Relaxed structures from a DFT study of Al(iBu)3 adsorbed on bare Cu(111)

They can include metastable forms and reference structures, such as a clean host or a free molecule. Learned potentials proposed many of the starting structures, and made any amorphous part.

The free adsorbate (AlC12H27), relaxed in rev-vdW-DF2:
40
AlC12H27
Al 0.067 -0.482 -0.222
C 1.888 -0.217 2.44
C 2.614 0.044 1.116
C 4.119 -0.194 1.277
C 2.008 -0.813 -0.014
H 2.306 0.382 3.264
H 0.812 0.031 2.377
H 1.966 -1.28 2.721
H 2.47 1.111 0.859
H 4.654 0.014 0.339
H 4.313 -1.245 1.547
H 4.551 0.443 2.065
H 2.198 -1.881 0.204
H 2.541 -0.603 -0.96
C -2.767 -0.977 1.556
C -2.691 -1.577 0.149
C -3.646 -2.769 0.026
C -1.243 -1.961 -0.2
H -2.145 -0.07 1.646
H -3.797 -0.697 1.825
H -2.41 -1.705 2.304
H -3.03 -0.802 -0.565
H -4.686 -2.484 0.251
H -3.622 -3.194 -0.989
H -3.355 -3.567 0.729
H -1.216 -2.447 -1.197
H -0.894 -2.746 0.5
C 0.165 1.418 -2.904
C 0.307 2.133 -1.556
C -0.102 3.603 -1.687
C -0.501 1.4 -0.468
H 0.734 1.923 -3.699
H 0.53 0.376 -2.857
H -0.893 1.385 -3.213
H 1.377 2.107 -1.274
H 0.02 4.133 -0.731
H 0.497 4.128 -2.447
H -1.162 3.681 -1.978
H -0.4 1.944 0.492
H -1.577 1.453 -0.721

The free adsorbate (AlC12H27), relaxed in vdW-DF2:
40
AlC12H27
Al 0.011 -0.539 -0.095
C 2.189 0.057 2.459
C 2.744 0.067 1.016
C 4.259 -0.236 1.02
C 1.955 -0.922 0.108
H 2.736 0.749 3.105
H 1.133 0.351 2.489
H 2.269 -0.943 2.896
H 2.614 1.082 0.618
H 4.668 -0.197 0.008
H 4.449 -1.238 1.419
H 4.81 0.482 1.636
H 2.101 -1.944 0.485
H 2.408 -0.918 -0.895
C -3.113 -0.958 1.429
C -2.815 -1.656 0.083
C -3.727 -2.893 -0.091
C -1.311 -2.024 -0.037
H -2.532 -0.037 1.544
H -4.17 -0.692 1.516
H -2.864 -1.619 2.266
H -3.065 -0.949 -0.72
H -4.785 -2.622 -0.034
H -3.553 -3.375 -1.056
H -3.524 -3.631 0.692
H -1.154 -2.613 -0.955
H -1.042 -2.714 0.777
C 0.3 1.49 -2.827
C 0.319 2.146 -1.428
C -0.122 3.625 -1.522
C -0.555 1.343 -0.422
H 0.911 2.048 -3.541
H 0.689 0.465 -2.799
H -0.721 1.447 -3.218
H 1.358 2.137 -1.071
H -0.078 4.108 -0.544
H 0.515 4.191 -2.209
H -1.153 3.695 -1.884
H -0.555 1.869 0.546
H -1.601 1.37 -0.76
